Relaxed crystal structures

NiAsS (P213), relaxed in PBE:
{"group": "P2_13", "cell": {"a": 5.703}, "sites": [["Ni", "4a", 0.2568, 0.2568, 0.2568], ["As", "4a", 0.6294, 0.6294, 0.6294], ["S", "4a", 0.8657, 0.8657, 0.8657]]}

TiNiAs (Pnma), relaxed in PBE:
{"group": "Pnma", "cell": {"a": 6.238, "b": 3.731, "c": 7.166}, "sites": [["Ti", "4c", 0.0259, 0.25, 0.6777], ["Ni", "4c", 0.1481, 0.25, 0.0637], ["As", "4c", 0.7664, 0.25, 0.1221]]}

Ni2SiAs (P21/m), relaxed in PBE:
{"group": "P2_1/m", "cell": {"a": 5.052, "b": 3.541, "c": 6.015, "beta": 90.36}, "sites": [["Ni", "2e", 0.0006, 0.25, 0.2238], ["Ni", "2e", 0.5085, 0.25, 0.3013], ["Si", "2e", 0.196, 0.25, 0.5803], ["As", "2e", 0.7128, 0.25, 0.908]]}

VNiAs (Pnma), relaxed in PBE:
{"group": "Pnma", "cell": {"a": 6.128, "b": 3.594, "c": 7.14}, "sites": [["V", "4c", 0.0273, 0.25, 0.6554], ["Ni", "4c", 0.1465, 0.25, 0.0628], ["As", "4c", 0.7706, 0.25, 0.1329]]}

Ni2Be2As (P-3m1), relaxed in PBE:
{"group": "P-3m1", "cell": {"a": 3.842, "c": 4.593}, "sites": [["As", "1a", 0, 0, 0], ["Ni", "2d", "1/3", "2/3", 0.1535], ["Be", "2d", "1/3", "2/3", 0.628]]}

Ni2Be2As (P-3m1), relaxed in PBE:
{"group": "P-3m1", "cell": {"a": 3.784, "c": 4.59}, "sites": [["As", "1a", 0, 0, 0], ["Be", "2d", "1/3", "2/3", 0.1998], ["Ni", "2d", "1/3", "2/3", 0.6697]]}

Ti2NiAs (Pmn21), relaxed in PBE:
{"group": "Pmn2_1", "cell": {"a": 3.599, "b": 6.682, "c": 5.02}, "sites": [["Ti", "2a", 0, 0.9201, 0.135], ["Ti", "2a", 0, 0.4298, 0.3918], ["Ni", "2a", 0, 0.3007, 0.8638], ["As", "2a", 0, 0.7936, 0.6454]]}

Zr2NiAs2 (P63/mmc), relaxed in PBE:
{"group": "P6_3/mmc", "cell": {"a": 3.94, "c": 13.169}, "sites": [["Zr", "4f", "1/3", "2/3", 0.1116], ["Ni", "2b", 0, 0, 0.25], ["As", "2a", 0, 0, 0], ["As", "2d", "1/3", "2/3", 0.75]]}

Ti2NiAs2 (P63/mmc), relaxed in PBE:
{"group": "P6_3/mmc", "cell": {"a": 3.88, "c": 11.92}, "sites": [["Ti", "4f", "1/3", "2/3", 0.1101], ["Ni", "2b", 0, 0, 0.25], ["As", "2a", 0, 0, 0], ["As", "2d", "1/3", "2/3", 0.75]]}

Ti2NiAs (R3m), relaxed in PBE:
{"group": "R3m", "cell": {"a": 3.916, "c": 14.446}, "sites": [["Ti", "3a", 0, 0, 0], ["Ti", "3a", 0, 0, 0.2144], ["Ni", "3a", 0, 0, 0.4043], ["As", "3a", 0, 0, 0.7947]]}

Ni3B4As4 (P-43m), relaxed in PBE:
{"group": "P-43m", "cell": {"a": 5.158}, "sites": [["Ni", "3c", 0, 0.5, 0.5], ["B", "4e", 0.2554, 0.2554, 0.2554], ["As", "1b", 0.5, 0.5, 0.5], ["As", "3d", 0.5, 0, 0]]}

CrNiAs (P-62m), no spin, relaxed in PBE:
{"group": "P-62m", "cell": {"a": 5.942, "c": 3.697}, "sites": [["Cr", "3g", 0.5837, 0, 0.5], ["Ni", "3f", 0.2497, 0, 0], ["As", "2c", "1/3", "2/3", 0], ["As", "1b", 0, 0, 0.5]]}
